Relaxed point defects in Sc3Ga5O12 (Ia-3d)

Each is one defect in a periodic cell, named by the atoms that it adds and removes. Nearby atoms may have rearranged, and its site needn't be the most stable one. Unless it was free, the lattice is the bulk crystal's, which may come from another functional.

One O vacancy (Ga20O47Sc12, charge +2), relaxed in r2SCAN:
79
Lattice="5.9749 5.9749 -5.9749 5.9749 5.9749 5.9749 5.9749 -5.9749 -5.9749" pbc="T T T"
O 11.643 0.722 -10.157
Ga 10.423 0.002 -9.017
Ga 8.98 2.976 -8.948
O 13.109 2.235 -8.676
O 9.276 1.173 -8.192
Ga 11.98 2.95 -7.43
O 8.186 3.349 -7.171
O 7.853 -0.259 -6.58
O 6.677 -4.15 -6.258
O 12.695 4.214 -6.294
O 11.434 1.774 -6.095
Ga 5.99 -0.03 -5.972
Sc 8.901 1.516 -5.953
Ga 8.974 4.504 -5.973
Sc 14.919 4.508 -5.996
Ga 9.044 -1.47 -5.909
O 6.702 1.802 -5.675
O 7.772 5.709 -5.301
O 10.304 -0.303 -5.152
O 13.723 6.308 -5.235
O 8.282 -2.689 -4.779
O 9.686 3.277 -4.829
O 14.045 2.542 -4.685
Sc 5.957 -2.996 -4.479
Ga 5.969 3.014 -4.508
Sc 11.956 3.216 -4.488
O 6.236 -0.747 -4.151
O 11.632 5.301 -4.195
O 15.215 4.795 -3.791
O 8.664 1.15 -3.72
O 9.239 7.117 -3.692
O 4.768 2.3 -3.317
O 7.169 3.697 -3.312
O 13.134 8.254 -3.278
Sc 7.473 5.946 -3.074
Sc 4.529 0.027 -3.035
Ga 7.433 0.002 -2.999
Ga 8.976 2.954 -3.025
Ga 14.908 3.033 -2.978
Ga 10.459 5.977 -2.964
Sc 13.438 6.014 -3.018
Ga 8.937 8.912 -2.955
Sc 10.306 -0.095 -2.925
O 10.95 2.114 -2.856
O 13.111 3.832 -2.668
O 4.8 -2.308 -2.638
O 8.634 -1.179 -2.273
O 9.304 4.741 -2.292
O 2.677 1.245 -2.202
O 5.668 5.218 -1.908
O 6.253 0.765 -1.839
O 11.687 6.684 -1.806
Sc 5.95 2.97 -1.527
Ga 11.957 2.958 -1.534
Sc 11.935 8.875 -1.488
O 8.284 2.688 -1.205
O 3.724 3.337 -1.185
O 9.6 8.678 -1.103
O 4.157 -0.268 -0.741
O 10.083 0.278 -0.696
O 7.806 6.213 -0.732
O 11.231 4.143 -0.328
Ga 5.971 5.904 -0.193
Sc 9.002 4.474 -0.073
Ga 11.915 0.032 -0.005
Ga 5.959 0.052 -0.03
Sc 2.993 1.536 0.024
Ga 8.936 1.515 0.03
Ga 8.913 7.448 0.06
O 11.283 10.146 0.205
O 5.245 1.853 0.279
O 6.707 4.188 0.313
O 10.149 6.262 0.711
O 9.678 2.719 1.189
Ga 5.966 3.006 1.505
O 8.693 4.833 2.285
O 4.78 3.639 2.761
Ga 7.638 5.862 3.266
O 6.145 5.399 4.034

One O vacancy (Ga20O47Sc12, charge +1, atomic moments summing to 0.6 μB), loosely relaxed in r2SCAN:
79
Lattice="5.9749 5.9749 -5.9749 5.9749 5.9749 5.9749 5.9749 -5.9749 -5.9749" pbc="T T T"
O 11.663 0.702 -10.159
Ga 10.447 -0.001 -9
Ga 8.961 2.998 -8.945
O 13.101 2.248 -8.668
O 9.279 1.17 -8.21
Ga 11.961 2.953 -7.427
O 8.217 3.266 -7.131
O 7.847 -0.265 -6.597
O 6.685 -4.143 -6.252
O 12.675 4.218 -6.295
O 11.407 1.786 -6.094
Ga 5.987 -0.021 -5.957
Ga 8.961 4.502 -6.002
Sc 14.927 4.495 -5.979
Ga 9.032 -1.48 -5.917
Sc 8.919 1.511 -5.939
O 6.695 1.797 -5.658
O 7.784 5.696 -5.281
O 10.274 -0.314 -5.161
O 13.744 6.298 -5.24
O 8.274 -2.696 -4.781
O 9.691 3.303 -4.822
O 14.097 2.629 -4.744
Sc 5.961 -2.996 -4.471
Ga 5.964 3.001 -4.489
Sc 11.952 3.214 -4.486
O 11.643 5.308 -4.19
O 6.228 -0.752 -4.143
O 15.228 4.796 -3.761
O 8.67 1.154 -3.716
O 9.232 7.123 -3.676
O 4.768 2.289 -3.3
O 7.161 3.692 -3.289
O 13.135 8.247 -3.277
Sc 4.432 0.004 -2.989
Ga 7.431 0.006 -2.998
Ga 8.989 2.956 -3.015
Ga 14.911 3.011 -2.977
Sc 7.475 5.94 -3.046
Ga 10.463 5.985 -2.962
Sc 13.455 6.015 -2.994
Ga 8.938 8.922 -2.963
Sc 10.368 -0.11 -2.904
O 10.923 2.144 -2.828
O 13.11 3.815 -2.675
O 4.783 -2.298 -2.625
O 8.646 -1.174 -2.274
O 2.629 1.205 -2.288
O 9.305 4.751 -2.288
O 5.673 5.239 -1.856
O 6.261 0.769 -1.824
O 11.691 6.686 -1.8
Sc 5.964 2.97 -1.514
Ga 11.957 2.966 -1.524
Sc 11.967 8.924 -1.483
O 8.304 2.685 -1.196
O 3.703 3.305 -1.179
O 9.616 8.686 -1.122
O 4.146 -0.253 -0.742
O 10.113 0.271 -0.704
O 7.81 6.219 -0.727
O 11.231 4.146 -0.317
Ga 5.995 5.916 -0.102
Ga 11.959 0.012 -0.034
Ga 5.965 0.056 -0.027
Sc 2.964 1.51 -0.015
Ga 8.962 1.504 0.024
Sc 9.01 4.469 -0.027
Ga 8.924 7.46 0.039
O 11.278 10.137 0.229
O 5.236 1.843 0.291
O 6.71 4.147 0.292
O 10.138 6.266 0.709
O 9.696 2.701 1.196
Ga 5.967 2.994 1.508
O 8.684 4.817 2.286
O 4.789 3.649 2.755
Ga 7.408 6.051 2.828
O 6.235 5.337 4.071

One Sc vacancy (Ga20O48Sc11, charge -3), relaxed in r2SCAN:
79
Lattice="5.9749 5.9749 -5.9749 5.9749 5.9749 5.9749 5.9749 -5.9749 -5.9749" pbc="T T T"
O 11.428 0.868 -10.288
Ga 10.571 0 -8.966
O 13.12 2.455 -8.722
O 9.285 1.172 -8.267
Ga 11.952 3.007 -7.482
O 8.248 3.253 -7.155
O 7.808 -0.271 -6.719
O 6.708 -4.14 -6.322
O 11.236 1.819 -6.28
O 12.666 4.16 -6.246
Ga 5.984 -5.953 -5.956
Ga 8.993 -1.489 -6.018
Sc 8.978 1.491 -5.991
Ga 8.961 4.489 -6.001
Sc 14.954 4.483 -5.967
O 6.692 1.811 -5.713
O 7.794 5.729 -5.448
O 10.129 -0.287 -5.238
O 13.783 6.243 -5.241
O 8.232 -2.645 -4.827
O 14.224 2.72 -4.805
O 9.677 3.289 -4.811
Sc 6.017 -3.036 -4.474
Ga 5.979 2.964 -4.477
Sc 11.935 2.999 -4.483
O 6.279 -0.678 -4.158
O 12.214 0.725 -4.162
O 11.629 5.276 -4.165
O 9.487 7.295 -3.862
O 8.7 1.169 -3.717
O 15.26 4.801 -3.688
O 4.774 2.25 -3.298
O 13.105 8.221 -3.261
O 7.145 3.518 -3.237
Sc 4.483 -0.001 -2.991
Ga 7.494 -0.002 -2.992
Sc 10.457 -0.001 -2.991
Ga 2.99 2.989 -2.987
Ga 8.955 3.01 -2.969
Ga 10.342 5.974 -2.992
Sc 13.444 5.974 -2.992
O 4.774 -2.252 -2.685
O 10.785 2.246 -2.705
O 13.106 3.726 -2.721
O 8.7 -1.172 -2.265
O 2.687 1.165 -2.317
O 9.485 4.653 -2.123
O 6.278 0.673 -1.825
O 11.628 6.671 -1.817
O 5.452 5.105 -1.669
Sc 6.019 3.032 -1.51
Ga 11.921 3.025 -1.503
Sc 11.935 8.949 -1.501
O 8.233 2.643 -1.156
O 3.62 3.197 -1.165
O 9.676 8.659 -1.173
O 4.19 -0.308 -0.74
O 10.13 0.286 -0.746
O 7.794 6.219 -0.535
O 11.319 4.147 -0.215
Sc 8.922 4.493 -0.05
Ga 5.975 0.004 -0.002
Sc 2.947 1.48 0.042
Ga 8.994 1.487 0.035
Ga 5.985 5.95 -0.027
Ga 11.949 5.968 -0.007
Ga 8.962 7.458 0.017
O 5.345 1.826 0.206
O 6.706 4.138 0.339
O 11.238 10.129 0.298
O 10.166 6.28 0.732
O 9.594 2.777 1.156
Ga 5.946 2.947 1.496
O 8.661 4.807 2.308
O 4.81 3.728 2.697
Ga 2.981 2.963 2.959
Ga 8.965 2.983 2.977
Ga 7.445 5.974 2.983
O 6.24 5.248 4.154

One Sc vacancy (Ga20O48Sc11, charge -2, atomic moments summing to 0.9 μB), relaxed in r2SCAN:
79
Lattice="5.9749 5.9749 -5.9749 5.9749 5.9749 5.9749 5.9749 -5.9749 -5.9749" pbc="T T T"
O 11.453 0.873 -10.272
Ga 10.562 -0.001 -8.965
Ga 8.97 2.981 -8.963
O 13.123 2.452 -8.722
O 9.291 1.169 -8.26
Ga 11.946 3 -7.48
O 8.252 3.256 -7.15
O 7.801 -0.269 -6.717
O 6.706 -4.141 -6.319
O 11.238 1.81 -6.281
O 12.661 4.156 -6.248
Ga 5.98 -5.953 -5.971
Ga 8.982 -1.486 -6.017
Sc 8.976 1.492 -5.992
Ga 8.967 4.487 -5.993
Sc 14.951 4.479 -5.964
Ga 11.945 5.973 -5.973
O 6.687 1.816 -5.71
O 7.79 5.731 -5.446
O 10.131 -0.292 -5.244
O 13.776 6.241 -5.241
O 8.233 -2.648 -4.827
O 14.227 2.717 -4.809
O 9.678 3.287 -4.805
Sc 6.022 -3.001 -4.48
Ga 5.973 2.972 -4.478
Sc 11.938 3.004 -4.485
O 6.277 -0.681 -4.162
O 12.216 0.73 -4.155
O 11.624 5.27 -4.162
O 9.459 7.281 -3.861
O 8.696 1.167 -3.719
O 15.266 4.804 -3.697
O 4.779 2.248 -3.297
O 13.114 8.222 -3.259
O 7.148 3.524 -3.236
Sc 4.484 0 -2.992
Ga 7.488 -0.001 -2.991
Sc 10.459 0.001 -2.994
Ga 2.995 2.991 -2.995
Ga 8.957 3 -2.971
Ga 10.35 5.974 -2.991
Sc 13.445 5.973 -2.991
O 4.779 -2.25 -2.687
O 10.782 2.256 -2.701
O 13.114 3.725 -2.724
O 8.696 -1.168 -2.263
O 2.687 1.169 -2.308
O 9.46 4.666 -2.122
O 6.276 0.678 -1.821
O 11.624 6.677 -1.821
O 5.476 5.098 -1.684
Sc 6.024 3.002 -1.505
Ga 11.933 3.024 -1.506
Sc 11.939 8.943 -1.497
O 8.232 2.647 -1.156
O 3.636 3.217 -1.175
O 9.676 8.659 -1.179
O 4.184 -0.304 -0.738
O 10.132 0.29 -0.738
O 7.79 6.216 -0.541
O 11.306 4.153 -0.231
Sc 2.945 1.486 0.017
Ga 8.98 1.485 0.033
Sc 8.919 4.488 -0.029
Ga 5.98 5.95 -0.014
Ga 11.945 5.974 -0.01
Ga 8.966 7.459 0.01
O 5.331 1.82 0.224
O 6.707 4.139 0.336
O 11.238 10.137 0.298
O 10.16 6.276 0.73
O 9.611 2.755 1.166
Ga 5.959 2.948 1.497
O 8.663 4.803 2.3
O 4.808 3.716 2.694
Ga 2.984 2.975 2.961
Ga 7.452 5.974 2.982
O 6.241 5.243 4.146

One Ga vacancy (Ga19O48Sc12, charge -3), relaxed in r2SCAN:
79
Lattice="5.9749 5.9749 -5.9749 5.9749 5.9749 5.9749 5.9749 -5.9749 -5.9749" pbc="T T T"
Ga 11.939 -0.004 -11.934
O 11.611 0.758 -10.165
Ga 8.974 -2.971 -8.959
Ga 10.457 -0.001 -8.963
Ga 8.974 2.97 -8.967
O 13.138 2.262 -8.676
O 9.306 1.204 -8.204
Ga 11.968 2.953 -7.475
O 8.23 3.27 -7.152
O 7.776 -0.287 -6.699
O 6.708 -4.165 -6.26
O 12.718 4.161 -6.337
O 11.241 1.83 -6.243
Ga 8.944 -1.489 -6.008
Ga 11.939 0.003 -5.992
Sc 8.96 1.485 -5.997
Ga 8.962 4.468 -5.976
Sc 14.935 4.489 -5.954
Ga 11.932 5.952 -5.946
O 6.742 1.814 -5.614
O 10.116 -0.29 -5.271
O 7.776 5.652 -5.267
O 13.751 6.261 -5.252
O 8.194 -2.625 -4.801
O 14.205 2.704 -4.799
O 9.653 3.252 -4.809
Sc 5.978 -3.01 -4.475
Ga 5.993 3.021 -4.476
Sc 11.933 3.13 -4.467
O 6.248 -0.682 -4.166
O 12.222 0.651 -4.171
O 11.7 5.145 -4.213
O 9.212 7.197 -3.819
O 8.69 1.177 -3.673
O 15.279 4.771 -3.747
O 4.823 2.284 -3.276
O 7.162 3.713 -3.276
O 13.136 8.252 -3.31
Sc 4.472 0 -2.988
Ga 7.47 0 -2.989
Sc 10.466 0 -2.988
Ga 8.981 3.017 -2.966
Sc 7.8 5.974 -2.989
Sc 13.109 5.975 -2.988
Ga 8.982 8.931 -3.011
O 4.823 -2.285 -2.7
O 10.785 2.264 -2.684
O 13.136 3.697 -2.666
O 8.69 -1.177 -2.304
O 2.716 1.184 -2.339
O 9.212 4.752 -2.158
O 6.248 0.681 -1.811
O 5.635 5.215 -1.785
O 11.699 6.803 -1.764
Sc 5.978 3.009 -1.501
Ga 11.951 2.986 -1.482
Sc 11.933 8.817 -1.51
O 8.194 2.624 -1.176
O 3.696 3.254 -1.157
O 9.652 8.697 -1.168
O 4.152 -0.304 -0.723
O 10.117 0.29 -0.704
O 7.775 6.297 -0.71
O 11.261 4.154 -0.265
Sc 8.98 4.496 -0.145
Ga 8.944 1.488 0.032
Ga 11.931 5.997 -0.031
Ga 8.961 7.481 0
Sc 3.006 1.479 0.143
O 5.286 1.82 0.264
O 6.709 4.164 0.284
O 11.241 10.118 0.267
O 10.127 6.278 0.722
O 9.671 2.72 1.156
Ga 5.976 2.988 1.48
O 8.691 4.79 2.338
O 4.81 3.71 2.682
Ga 7.469 5.975 2.987
O 6.247 5.323 4.17

One Ga vacancy (Ga19O48Sc12, charge -2, atomic moments summing to 0.8 μB), loosely relaxed in r2SCAN:
79
Lattice="5.9749 5.9749 -5.9749 5.9749 5.9749 5.9749 5.9749 -5.9749 -5.9749" pbc="T T T"
Ga 11.951 0.004 -11.922
O 11.637 0.757 -10.147
Ga 10.481 -0.001 -8.953
O 13.132 2.3 -8.662
O 9.28 1.185 -8.231
Ga 11.952 2.981 -7.464
O 8.244 3.276 -7.135
O 7.757 -0.275 -6.708
O 6.713 -4.177 -6.256
O 11.219 1.826 -6.259
O 12.688 4.166 -6.29
Ga 8.946 -1.483 -6.016
Ga 11.947 0.01 -5.994
Sc 8.964 1.493 -6.017
Ga 8.977 4.473 -5.959
Sc 14.927 4.492 -5.961
Ga 11.929 5.973 -5.928
O 6.646 1.798 -5.749
O 10.121 -0.283 -5.286
O 7.776 5.643 -5.257
O 13.78 6.259 -5.261
O 8.185 -2.605 -4.805
O 14.24 2.719 -4.813
O 9.687 3.264 -4.794
Sc 5.979 -3.019 -4.46
Ga 5.971 2.972 -4.503
Sc 11.924 3.09 -4.458
O 12.218 0.7 -4.162
O 11.747 5.194 -4.161
O 6.245 -0.69 -4.142
O 9.207 7.203 -3.802
O 8.661 1.179 -3.714
O 15.242 4.793 -3.703
O 4.811 2.257 -3.288
O 7.152 3.661 -3.311
O 13.116 8.256 -3.27
Sc 13.298 5.91 -3.055
Sc 4.457 -0.014 -2.964
Ga 7.466 0.005 -2.97
Sc 10.442 0.021 -3.004
Ga 3.001 2.977 -2.979
Ga 8.974 3.026 -2.968
Sc 7.767 5.984 -2.986
Ga 14.936 8.951 -2.994
O 4.8 -2.273 -2.687
O 10.768 2.255 -2.673
O 13.142 3.662 -2.67
O 8.687 -1.171 -2.276
O 2.704 1.168 -2.315
O 9.187 4.76 -2.161
O 6.244 0.683 -1.797
O 5.681 5.219 -1.802
O 11.697 6.701 -1.798
Sc 5.987 2.999 -1.508
Ga 11.953 2.969 -1.479
Sc 11.915 9.013 -1.525
O 8.187 2.613 -1.18
O 3.709 3.264 -1.164
O 9.707 8.684 -1.192
O 4.159 -0.294 -0.702
O 10.145 0.294 -0.718
O 7.773 6.323 -0.706
O 11.253 4.132 -0.267
Sc 8.957 4.499 -0.148
Ga 8.974 1.493 0.016
Ga 11.918 5.927 0.021
Ga 8.986 7.486 -0.01
Sc 3.008 1.479 0.161
O 5.286 1.826 0.275
O 6.711 4.173 0.284
O 11.223 10.139 0.29
O 10.123 6.259 0.714
O 9.676 2.712 1.165
Ga 5.988 2.99 1.482
O 8.671 4.789 2.323
O 4.805 3.737 2.665
Ga 3.001 2.964 2.957
Ga 7.46 5.975 2.98
O 6.255 5.262 4.17

One interstitial O atom (Ga20O49Sc12, charge -2), loosely relaxed in r2SCAN:
81
Lattice="5.9749 5.9749 -5.9749 5.9749 5.9749 5.9749 5.9749 -5.9749 -5.9749" pbc="T T T"
O 10.823 0.97 -10.643
Ga 10.394 0.15 -9.07
O 13.117 2.306 -8.559
O 9.175 1.257 -8.291
Ga 11.929 3.091 -7.435
O 8.328 3.268 -7.131
O 7.876 -0.276 -6.696
O 11.222 1.905 -6.244
O 12.572 4.214 -6.166
Ga 9.073 -1.463 -5.996
Ga 11.974 0.118 -6.035
Sc 8.955 1.516 -6.019
Sc 14.899 4.508 -5.993
Ga 6.088 -0.063 -5.948
Ga 11.893 5.999 -5.86
Ga 8.867 4.42 -5.835
O 6.73 1.871 -5.68
O 10.19 -0.187 -5.355
O 13.818 6.263 -5.22
O 7.292 4.853 -5.024
O 14.319 2.727 -4.898
O 8.28 -2.59 -4.815
O 7.183 7.181 -4.76
O 9.637 3.214 -4.709
Sc 11.899 2.986 -4.457
Ga 6.145 3.227 -4.515
Sc 6.068 -3.057 -4.403
O 6.327 -0.677 -4.147
O 12.243 0.756 -4.107
O 11.678 5.246 -4.074
O 9.361 7.131 -3.672
O 8.695 1.083 -3.616
O 15.224 4.816 -3.624
O 4.925 2.332 -3.409
Sc 4.452 -0.045 -3.214
O 13.019 8.341 -3.245
Ga 3.119 2.99 -3.065
Sc 7.543 6.042 -3.054
Sc 10.481 -0.019 -3.026
O 7.153 3.544 -2.984
Sc 13.47 5.921 -2.984
Ga 8.955 8.951 -2.996
Ga 7.451 -0.016 -2.871
Ga 8.964 2.914 -2.862
Ga 10.493 5.955 -2.882
O 13.213 3.659 -2.765
O 4.787 -2.205 -2.692
O 10.792 2.345 -2.702
O 2.99 1.179 -2.475
O 9.273 4.786 -2.187
O 8.517 -1.302 -2.144
O 5.768 5.658 -2.025
O 6.121 0.607 -1.758
O 11.764 6.59 -1.757
Ga 12.095 2.884 -1.554
Sc 5.945 2.752 -1.523
Sc 11.931 8.925 -1.466
O 9.814 8.507 -1.305
O 3.785 3.286 -1.187
O 12.918 1.311 -1.121
O 8.296 2.554 -1.069
O 10.117 0.293 -0.981
O 7.804 6.325 -0.67
O 3.954 -0.204 -0.344
O 11.609 3.944 -0.202
Ga 11.899 -0.048 -0.051
Sc 8.731 4.452 -0.042
Ga 9.083 7.449 -0.013
Sc 2.918 1.567 0.083
O 6.583 4.218 0.138
Ga 9.19 1.455 0.162
O 10.972 10.12 0.294
O 5.306 1.826 0.352
O 10.191 6.114 0.612
O 9.457 2.985 1.174
Ga 5.962 3.108 1.472
O 8.538 4.915 2.34
O 4.667 3.835 2.529
Ga 8.879 3.109 2.99
Ga 7.431 6.143 3.221
O 6.262 4.996 4.138

One interstitial O atom (Ga20O49Sc12, charge -1, atomic moments summing to 0.9 μB), loosely relaxed in r2SCAN:
81
Lattice="5.9749 5.9749 -5.9749 5.9749 5.9749 5.9749 5.9749 -5.9749 -5.9749" pbc="T T T"
O 10.957 0.934 -10.683
Ga 10.424 0.158 -9.096
O 13.09 2.274 -8.576
O 9.215 1.271 -8.309
Ga 11.933 3.08 -7.426
O 8.312 3.279 -7.12
O 7.879 -0.251 -6.696
O 11.223 1.903 -6.225
O 12.586 4.21 -6.163
Ga 9.057 -1.454 -5.988
Ga 6.084 -0.047 -5.95
Ga 11.973 0.109 -6.019
Sc 8.963 1.533 -6.011
Sc 14.844 4.497 -6.013
Ga 11.905 5.998 -5.867
Ga 8.83 4.448 -5.822
O 6.728 1.877 -5.672
O 10.186 -0.189 -5.336
O 13.827 6.275 -5.222
O 7.241 4.978 -5.048
O 14.315 2.72 -4.888
O 8.246 -2.606 -4.837
O 9.618 3.246 -4.701
O 7.28 7.274 -4.666
Ga 6.128 3.226 -4.517
Sc 5.967 -2.967 -4.393
Sc 11.908 2.991 -4.441
O 6.309 -0.672 -4.148
O 12.251 0.756 -4.098
O 11.698 5.252 -4.074
O 9.346 7.11 -3.707
O 8.692 1.091 -3.615
O 15.234 4.83 -3.638
O 4.926 2.343 -3.382
O 13.036 8.336 -3.257
Sc 4.458 -0.01 -3.183
Sc 10.47 -0.043 -3.08
Ga 3.12 3.008 -3.062
O 7.176 3.589 -3.02
Sc 13.484 5.933 -2.983
Sc 7.556 5.953 -2.963
Ga 8.932 8.928 -3.018
Ga 7.452 -0.02 -2.877
Ga 8.983 2.915 -2.857
Ga 10.499 5.961 -2.893
O 4.795 -2.178 -2.668
O 10.806 2.339 -2.692
O 13.224 3.644 -2.733
O 2.957 1.201 -2.404
O 8.484 -1.335 -2.161
O 9.287 4.796 -2.17
O 5.749 5.612 -2.004
O 6.138 0.627 -1.76
O 11.765 6.607 -1.763
Sc 5.973 2.789 -1.518
Ga 12.108 2.855 -1.527
Sc 11.91 8.868 -1.479
O 9.795 8.467 -1.341
O 3.8 3.307 -1.179
O 8.308 2.589 -1.058
O 10.056 0.265 -1.001
O 12.887 1.268 -0.995
O 7.8 6.307 -0.669
O 3.97 -0.226 -0.374
O 11.585 3.968 -0.223
Sc 3.01 1.579 -0.015
Sc 8.764 4.458 -0.005
Ga 9.073 7.449 -0.019
Ga 9.194 1.46 0.149
O 6.603 4.215 0.161
O 5.304 1.825 0.331
O 10.948 10.054 0.258
O 10.19 6.134 0.631
O 9.545 2.954 1.198
Ga 5.956 3.096 1.474
O 8.565 4.919 2.341
O 4.638 3.813 2.5
Ga 8.887 3.115 3.006
Ga 7.434 6.128 3.221
O 6.233 4.976 4.078
Ga 5.81 5.811 5.809

One interstitial Sc atom (Ga20O48Sc13, charge +3), loosely relaxed in r2SCAN:
81
Lattice="5.9749 5.9749 -5.9749 5.9749 5.9749 5.9749 5.9749 -5.9749 -5.9749" pbc="T T T"
O 11.485 0.238 -10.07
O 13.033 2.206 -8.908
Ga 10.319 -0.738 -8.847
Sc 11.052 1.648 -8.515
O 9.225 0.919 -8.283
Ga 12.506 3.492 -7.521
O 8.4 3.213 -7.198
O 7.741 -0.324 -6.674
O 11.572 2.055 -6.488
O 6.569 -4.202 -6.133
Ga 9.088 -1.42 -6.085
Ga 12.066 0.123 -5.977
Sc 8.816 1.47 -5.977
Ga 9.057 4.415 -5.979
O 12.81 4.378 -5.996
Sc 14.99 4.396 -6.03
Ga 17.829 5.906 -5.955
O 6.741 1.845 -5.712
O 10.188 -0.114 -5.377
O 7.773 5.572 -5.286
O 8.342 -2.682 -5.001
O 13.564 6.664 -5.025
O 14.164 2.528 -4.851
O 9.67 3.157 -4.8
Sc 6.091 -2.63 -4.635
Ga 5.978 2.943 -4.478
Sc 11.956 3.031 -4.535
O 6.291 -0.599 -4.204
O 12.271 0.724 -4.164
O 11.577 5.241 -4.12
O 15 4.694 -3.975
O 9.218 7.109 -3.739
O 8.705 1.101 -3.639
O 4.768 2.179 -3.325
O 7.098 3.632 -3.189
O 12.981 8.509 -3.243
Sc 10.545 0.1 -3.113
Sc 7.478 5.846 -3.079
Sc 4.501 0.039 -2.989
Sc 13.38 5.914 -3.033
Ga 7.457 0.035 -2.941
Ga 9.007 2.928 -2.945
Ga 10.422 5.981 -2.943
O 10.802 2.218 -2.696
O 13.115 3.662 -2.687
O 5.017 -2.176 -2.638
O 9.24 4.747 -2.317
O 8.163 -1.488 -2.206
O 2.662 1.241 -2.13
O 5.775 5.721 -1.821
O 11.645 6.754 -1.841
O 6.287 0.76 -1.743
O 3.954 3.799 -1.588
Sc 6.055 2.846 -1.464
Ga 11.956 2.922 -1.487
Sc 11.862 8.979 -1.515
O 9.665 8.654 -1.278
O 8.375 2.691 -1.077
O 7.901 6.228 -0.779
O 4.187 -0.285 -0.684
O 9.982 0.186 -0.738
O 11.197 4.179 -0.364
Sc 8.94 4.541 -0.138
Ga 11.946 6.027 -0.06
Ga 9.042 7.44 -0.056
Ga 5.934 0.136 0.125
Sc 2.854 1.344 0.078
Ga 9.019 1.483 0.163
O 5.054 1.947 0.25
O 6.666 4.195 0.191
O 11.199 10.033 0.257
O 10.191 6.262 0.688
O 9.896 2.548 1.449
Ga 5.859 3.118 1.438
O 8.718 4.901 2.27
O 4.646 3.88 2.615
Ga 2.985 2.939 2.844
Ga 8.765 3.137 2.909
Ga 8.876 8.858 2.875
Ga 7.482 6.02 3.045
O 6.244 5.28 4.168

One interstitial Sc atom (Ga20O48Sc13, charge +2, atomic moments summing to 0.9 μB), loosely relaxed in r2SCAN:
81
Lattice="5.9749 5.9749 -5.9749 5.9749 5.9749 5.9749 5.9749 -5.9749 -5.9749" pbc="T T T"
O 11.479 0.251 -10.094
Ga 10.308 -0.705 -8.822
O 13.104 2.194 -8.824
Sc 11.052 1.709 -8.642
O 9.211 0.899 -8.278
Ga 12.501 3.473 -7.507
O 8.372 3.229 -7.204
O 7.742 -0.342 -6.658
O 11.564 2.062 -6.476
O 6.588 -4.216 -6.161
Ga 9.088 -1.438 -6.074
Ga 12.06 0.139 -5.999
Sc 8.827 1.459 -6.017
Ga 9.052 4.412 -5.97
O 12.825 4.381 -5.998
Sc 15.004 4.387 -6.035
Ga 17.835 5.913 -5.963
O 6.747 1.839 -5.724
O 10.188 -0.121 -5.381
O 7.775 5.571 -5.274
O 8.389 -2.715 -4.992
O 13.546 6.663 -5.009
O 14.168 2.525 -4.852
O 9.667 3.145 -4.808
Sc 6.086 -2.688 -4.591
Ga 5.986 2.94 -4.487
Sc 11.949 3.021 -4.541
O 6.285 -0.569 -4.193
O 12.261 0.729 -4.171
O 11.57 5.214 -4.122
O 15.021 4.693 -3.979
O 9.244 7.099 -3.739
O 8.71 1.098 -3.645
O 4.778 2.188 -3.329
O 7.102 3.63 -3.202
O 12.966 8.514 -3.242
Sc 10.539 0.098 -3.115
Sc 7.477 5.854 -3.061
Sc 4.521 0.022 -2.998
Ga 9.003 2.925 -2.955
Sc 13.389 5.904 -3.027
Ga 7.458 0.034 -2.94
Ga 10.429 5.962 -2.936
O 10.801 2.218 -2.693
O 13.127 3.661 -2.684
O 5.013 -2.12 -2.608
O 9.231 4.741 -2.318
O 8.189 -1.474 -2.201
O 2.674 1.253 -2.128
O 5.785 5.712 -1.835
O 11.66 6.74 -1.842
O 6.295 0.763 -1.73
O 3.951 3.8 -1.585
Sc 6.058 2.858 -1.471
Ga 11.957 2.934 -1.48
Sc 11.872 8.965 -1.51
O 9.68 8.646 -1.266
O 8.352 2.68 -1.101
O 7.905 6.207 -0.766
O 4.183 -0.284 -0.661
O 9.975 0.195 -0.73
O 11.166 4.189 -0.396
Sc 8.971 4.511 -0.113
Ga 9.035 7.428 -0.058
Ga 11.945 5.994 -0.048
Ga 5.928 0.132 0.131
Sc 2.86 1.342 0.082
Ga 8.981 1.48 0.151
O 5.057 1.948 0.247
O 6.654 4.194 0.193
O 11.214 10.036 0.246
O 10.188 6.258 0.691
O 9.783 2.626 1.404
Ga 5.847 3.121 1.437
O 8.701 4.93 2.281
O 4.649 3.879 2.63
Ga 2.991 2.93 2.856
Ga 8.731 3.171 2.905
Ga 8.89 8.863 2.871
Ga 7.475 6.055 3.05
O 6.242 5.29 4.162
